Relaxed structures: Ge0.9375Sn0.0625/Si0.4375Ge0.5625 on Si0.75Ge0.25(001)

Each layer is strained to the substrate's lattice, and an alloy is one quasirandom cell.

A superlattice of the two layers (Ge73Si21Sn2), relaxed in r2SCAN:
96
Lattice="7.7584 0 0 0 7.7584 0 0 0 34.3954" pbc="T T T"
Ge 3.897 3.87 0.723
Ge 7.739 3.889 0.724
Ge 3.879 0.01 0.768
Ge 0 7.75 0.755
Ge 1.942 3.886 2.143
Ge 5.815 3.888 2.206
Ge 1.939 7.75 2.215
Ge 5.819 7.751 2.216
Ge 5.811 1.943 3.649
Ge 1.948 1.972 3.608
Ge 1.939 5.784 3.635
Ge 5.816 5.816 3.677
Ge 0.019 1.965 5.053
Ge 3.86 1.963 5.096
Ge 0.017 5.792 5.109
Ge 3.859 5.793 5.111
Ge 0.077 0.028 6.472
Ge 3.792 0.003 6.508
Ge 0 3.847 6.569
Ge 3.88 3.874 6.604
Ge 1.917 0.029 8.021
Sn 5.83 0.019 8.047
Ge 1.922 3.858 8.04
Ge 5.837 3.844 8.053
Ge 1.863 5.826 9.435
Ge 1.939 1.942 9.537
Ge 5.916 5.719 9.539
Ge 5.81 2.022 9.639
Ge 0.022 1.959 11.032
Ge 0.038 5.799 11.021
Sn 3.86 5.801 11.033
Ge 3.85 1.971 11.055
Ge 0.003 0.001 12.465
Ge 0.038 3.879 12.508
Ge 3.88 0.089 12.557
Ge 3.847 3.802 12.618
Ge 1.92 0.02 13.963
Ge 5.842 0.022 13.959
Ge 1.909 3.859 14.041
Ge 5.851 3.862 13.968
Ge 5.852 1.938 15.439
Ge 1.932 5.843 15.424
Ge 5.826 5.824 15.393
Ge 1.909 1.914 15.47
Ge 3.888 5.825 16.848
Ge 3.889 1.933 16.867
Ge 7.75 1.901 16.933
Ge 7.749 5.857 16.877
Ge 3.881 3.887 18.304
Ge 7.757 3.892 18.303
Ge 3.911 7.75 18.319
Si 7.73 7.744 18.334
Ge 1.916 7.735 19.721
Si 5.843 7.733 19.72
Ge 1.934 3.904 19.752
Ge 5.825 3.902 19.753
Ge 5.827 1.897 21.145
Si 1.914 5.829 21.146
Si 5.846 5.856 21.12
Ge 1.934 1.931 21.174
Si 3.889 1.926 22.539
Ge 3.887 5.832 22.492
Si 7.752 5.854 22.501
Si 7.751 1.907 22.56
Ge 3.911 3.862 23.924
Ge 7.728 3.895 23.886
Si 7.757 7.743 23.916
Ge 3.879 0.017 23.953
Ge 1.925 3.898 25.331
Si 5.835 3.901 25.329
Si 1.904 7.736 25.303
Si 5.853 7.737 25.302
Ge 1.898 1.897 26.726
Ge 5.86 1.932 26.694
Si 5.829 5.828 26.666
Si 1.928 5.855 26.693
Ge 3.887 1.926 28.117
Si 7.748 1.908 28.148
Ge 3.886 5.836 28.055
Ge 7.75 5.854 28.09
Si 7.728 0.013 29.525
Ge 0 3.866 29.499
Ge 3.878 3.899 29.517
Ge 3.91 7.741 29.557
Ge 1.901 7.737 30.933
Si 5.855 7.736 30.936
Ge 1.931 3.904 30.958
Ge 5.826 3.903 30.955
Si 5.858 5.852 32.328
Ge 1.935 1.934 32.384
Ge 5.824 1.904 32.355
Si 1.901 5.828 32.354
Ge 3.887 5.836 33.689
Si 7.75 5.829 33.722
Si 3.888 1.923 33.754
Si 7.749 1.932 33.764
